Relaxed structures: SrZr0.25Sn0.75O3/Ba0.5Pb0.5TiO3 on Ba0.5Pb0.5TiO3(001)

Each layer is strained to the substrate's lattice, and an alloy is one ordered cell. In a superlattice, the layers' middles were held while the interfaces relaxed.

Bulk SrZr0.25Sn0.75O3, strained in its (001) plane, started from a⁻a⁻c⁺ tilts (SrZr0.25Sn0.75O3), relaxed in r2SCAN:
{"group": "P-1", "cell": {"a": 5.606, "b": 5.606, "c": 8.293, "alpha": 90.0, "beta": 90.16, "gamma": 90.0}, "sites": [["O", "2i", 0.009, 0.9482, 0.7478], ["O", "2i", 0.2034, 0.3012, 0.9727], ["O", "2i", 0.2063, 0.2943, 0.5303], ["O", "2i", 0.2939, 0.794, 0.4703], ["O", "2i", 0.3007, 0.7962, 0.0275], ["O", "2i", 0.4891, 0.444, 0.2513], ["Sn", "1b", 0, 0, 0.5], ["Sn", "1e", 0.5, 0.5, 0], ["Sn", "1h", 0.5, 0.5, 0.5], ["Sr", "2i", 0.0261, 0.5031, 0.252], ["Sr", "2i", 0.4752, 0.0048, 0.7477], ["Zr", "1a", 0, 0, 0]]}

Bulk SrZr0.25Sn0.75O3, strained in its (001) plane, started from a⁻a⁻c⁻ tilts (SrZr0.25Sn0.75O3), relaxed in r2SCAN:
{"group": "P-1", "cell": {"a": 5.606, "b": 5.606, "c": 8.34, "alpha": 90.0, "beta": 90.01, "gamma": 90.0}, "sites": [["O", "2i", 0.0001, 0.9993, 0.7478], ["O", "2i", 0.1938, 0.6892, 0.0003], ["O", "2i", 0.1941, 0.3062, 0.5003], ["O", "2i", 0.3061, 0.8059, 0.4996], ["O", "2i", 0.3107, 0.1938, 0.9997], ["O", "2i", 0.5, 0.5008, 0.7489], ["Sn", "1b", 0, 0, 0.5], ["Sn", "1e", 0.5, 0.5, 0], ["Sn", "1h", 0.5, 0.5, 0.5], ["Sr", "2i", 0, 0.4998, 0.252], ["Sr", "2i", 0.4999, 0.9998, 0.748], ["Zr", "1a", 0, 0, 0]]}

A superlattice of the two layers (5 Ba, 72 O, 6 Pb, 10 Sn, 13 Sr, 11 Ti and 3 Zr atoms), relaxed in r2SCAN:
120
Lattice="5.606 0 0 0 5.606 0 0 -0.0036 48.9108" pbc="T T T"
Ba 2.79 0.03 1.941
O 2.855 2.792 1.988
Pb 5.525 3.038 2.03
O 5.605 5.508 1.975
Ti 5.598 0.141 3.924
O 4.229 4.126 3.948
O 4.219 1.349 3.961
O 1.415 1.354 3.957
Ti 2.774 2.878 3.971
O 1.419 4.143 3.954
Ba 2.799 0.03 5.947
O 2.827 2.807 5.945
O 5.605 5.517 5.948
Pb 5.566 2.961 5.968
Ti 0 0 7.929
O 1.394 1.409 7.928
O 4.212 1.409 7.931
Ti 2.803 2.803 7.929
O 1.394 4.197 7.928
O 4.212 4.197 7.931
O 0.002 0 9.912
Ba 2.803 0 9.912
Pb 0 2.803 9.912
O 2.8 2.803 9.912
Ti 0 0 11.894
O 1.394 1.409 11.896
O 4.212 1.409 11.892
Ti 2.803 2.803 11.894
O 1.394 4.197 11.896
O 4.212 4.197 11.892
Ba 2.803 0 13.876
O 5.604 0 13.876
Pb 0 2.803 13.876
O 2.806 2.803 13.876
Ti 5.528 0.021 15.872
O 1.445 1.406 15.857
O 4.262 1.393 15.864
Ti 2.683 2.809 15.858
O 1.453 4.191 15.856
O 4.274 4.188 15.872
Pb 5.376 2.881 17.822
O 0.023 5.577 17.841
Ba 2.758 0.009 17.854
O 2.907 2.799 17.852
Ti 5.524 0.035 19.841
O 4.26 1.379 19.845
O 4.264 4.202 19.827
O 1.479 1.371 19.885
Ti 2.672 2.814 19.855
O 1.471 4.197 19.865
Sr 2.757 0.02 21.763
O 2.936 2.817 21.796
Pb 5.451 2.887 21.755
O 0 5.545 21.784
Zr 5.605 0.01 23.9
O 3.861 1.084 23.897
O 1.107 1.722 23.917
Sn 2.796 2.806 23.905
O 4.515 3.866 23.941
O 1.749 4.525 23.891
O 0.003 0 26.001
Sr 2.801 0.002 25.995
Sr 0.003 2.803 26.008
O 2.793 2.803 25.995
Sn 5.605 0 28.066
O 1.715 1.089 28.069
O 4.517 1.716 28.064
Sn 2.802 2.803 28.067
O 1.088 3.89 28.073
O 3.889 4.517 28.063
Sr 2.803 -0.001 30.131
O 5.601 0 30.131
O 2.808 2.802 30.14
Sr 5.605 2.802 30.133
Zr 0 -0.001 32.231
O 3.864 1.085 32.233
O 1.086 1.741 32.228
Sn 2.803 2.802 32.231
O 4.52 3.863 32.233
O 1.742 4.518 32.228
O 0.004 -0.002 34.334
Sr 2.802 -0.002 34.332
Sr 0.001 2.802 34.332
O 2.798 2.802 34.325
Sn 0 -0.002 36.401
O 1.716 1.086 36.404
O 4.518 1.714 36.398
Sn 2.803 2.801 36.401
O 1.088 3.888 36.404
O 3.89 4.516 36.398
Sr 2.804 -0.002 38.469
O 5.602 -0.002 38.468
O 2.808 2.801 38.477
Sr 5.605 2.801 38.469
Zr 5.605 -0.003 40.572
O 3.862 1.082 40.572
O 1.084 1.74 40.564
Sn 2.801 2.798 40.568
O 4.517 3.861 40.58
O 1.741 4.515 40.57
O 0.011 0.005 42.674
Sr 2.797 -0.002 42.672
O 2.791 2.783 42.663
Sr 5.604 2.797 42.677
Sn 2.802 2.795 44.731
O 1.082 3.881 44.747
O 3.886 4.517 44.722
Sn 5.604 5.599 44.743
O 1.718 1.074 44.763
O 4.524 1.712 44.751
O 2.818 2.816 46.786
Sr 2.802 5.589 46.832
O 5.588 5.571 46.826
Sr 5.605 2.807 46.864
Ti 0 0.017 48.759
O 4.132 1.239 48.752
O 1.279 1.432 48.772
Sn 2.798 2.793 48.834
O 4.354 4.109 48.825
O 1.465 4.323 48.771
